Relaxed structures: Ni(111) on HfO2(110) (polar orthorhombic hafnia structure)

The metal film is strained to fit the substrate, and the learned potential PET-MAD placed it. DFT then relaxed the substrate's upper half and the film's two nearest planes, with the rest of the film rigid.

The substrate's slab alone (24 Hf and 48 O atoms), relaxed in r2SCAN+rVV10:
72
Lattice="0 5.0449 0 -14.4965 0 0 0 0 28.353" pbc="T T F"
O -9.702 1.201 5.5
O -2.454 1.201 5.5
O -14.096 3.395 5.515
O -6.848 3.395 5.515
O -9.609 3.814 5.672
O -2.361 3.814 5.672
Hf -11.287 0.007 5.947
Hf -4.039 0.007 5.947
O -13.192 0.827 6.04
O -5.944 0.827 6.04
Hf -7.954 4.971 5.973
Hf -0.706 4.971 5.973
O -11.689 3.233 6.796
O -4.441 3.233 6.796
Hf -13.534 2.542 7.247
Hf -9.733 2.509 7.228
Hf -6.286 2.542 7.247
Hf -2.484 2.509 7.228
O -8.044 1.267 7.596
O -0.796 1.267 7.596
O -10.879 0.718 7.706
O -3.631 0.718 7.706
O -8.005 3.81 7.702
O -0.757 3.81 7.702
O -13.146 1.255 9.059
O -5.897 1.255 9.059
O -10.331 3.217 9.101
O -3.083 3.217 9.101
O -13.059 3.787 9.154
O -5.811 3.787 9.154
Hf -7.611 0.016 9.394
Hf -0.362 0.016 9.394
Hf -11.4 5.023 9.566
Hf -4.152 5.023 9.566
O -9.432 0.693 9.977
O -2.184 0.693 9.977
O -7.925 3.215 10.413
O -0.677 3.215 10.413
Hf -13.213 2.501 10.815
Hf -5.964 2.501 10.815
Hf -9.755 2.54 10.987
Hf -2.507 2.54 10.987
O -11.555 1.265 11.227
O -4.307 1.265 11.227
O -14.283 0.695 11.28
O -7.035 0.695 11.28
O -11.469 3.778 11.321
O -4.221 3.778 11.321
O -9.361 1.289 12.678
O -2.113 1.289 12.678
O -13.732 3.242 12.676
O -6.484 3.242 12.676
O -9.322 3.791 12.784
O -2.074 3.791 12.784
Hf -11.079 0.022 13.134
Hf -3.831 0.022 13.134
Hf -7.632 5.033 13.153
Hf -0.384 5.033 13.153
O -12.924 0.713 13.584
O -5.676 0.713 13.584
O -11.421 3.352 14.342
O -4.173 3.352 14.342
Hf -13.326 2.53 14.434
Hf -9.412 2.451 14.407
Hf -6.078 2.53 14.434
Hf -2.164 2.451 14.407
O -7.756 1.293 14.709
O -0.508 1.293 14.709
O -10.518 0.875 14.865
O -3.27 0.875 14.865
O -7.664 3.726 14.882
O -0.415 3.726 14.882

The strained film alone (56 Ni atoms), relaxed in r2SCAN+rVV10:
56
Lattice="0 5.0449 0 -14.4965 0 0 0 0 28.353" pbc="T T F"
Ni -12.236 0.219 17.144
Ni -1.882 0.579 17.144
Ni -6.024 0.939 17.144
Ni -10.165 1.3 17.144
Ni -14.307 1.66 17.144
Ni -3.953 2.02 17.144
Ni -8.094 2.381 17.144
Ni -12.236 2.741 17.144
Ni -1.882 3.101 17.144
Ni -6.024 3.462 17.144
Ni -10.165 3.822 17.144
Ni -14.307 4.182 17.144
Ni -3.953 4.543 17.144
Ni -8.094 4.903 17.144
Ni -10.823 0.037 19.121
Ni -0.469 0.398 19.121
Ni -4.611 0.758 19.121
Ni -8.752 1.118 19.121
Ni -12.894 1.479 19.121
Ni -2.54 1.839 19.121
Ni -6.681 2.2 19.121
Ni -10.823 2.56 19.121
Ni -0.469 2.92 19.121
Ni -4.611 3.281 19.121
Ni -8.752 3.641 19.121
Ni -12.894 4.001 19.121
Ni -2.54 4.362 19.121
Ni -6.681 4.722 19.121
Ni -13.555 0.22 21.106
Ni -3.201 0.58 21.106
Ni -7.343 0.941 21.106
Ni -11.484 1.301 21.106
Ni -1.13 1.661 21.106
Ni -5.272 2.022 21.106
Ni -9.413 2.382 21.106
Ni -13.555 2.743 21.106
Ni -3.201 3.103 21.106
Ni -7.343 3.463 21.106
Ni -11.484 3.824 21.106
Ni -1.13 4.184 21.106
Ni -5.272 4.544 21.106
Ni -9.413 4.905 21.106
Ni -12.175 0.1 23.107
Ni -1.82 0.46 23.107
Ni -5.962 0.821 23.107
Ni -10.104 1.181 23.107
Ni -14.246 1.541 23.107
Ni -3.891 1.902 23.107
Ni -8.033 2.262 23.107
Ni -12.175 2.622 23.107
Ni -1.82 2.983 23.107
Ni -5.962 3.343 23.107
Ni -10.104 3.704 23.107
Ni -14.246 4.064 23.107
Ni -3.891 4.424 23.107
Ni -8.033 4.785 23.107
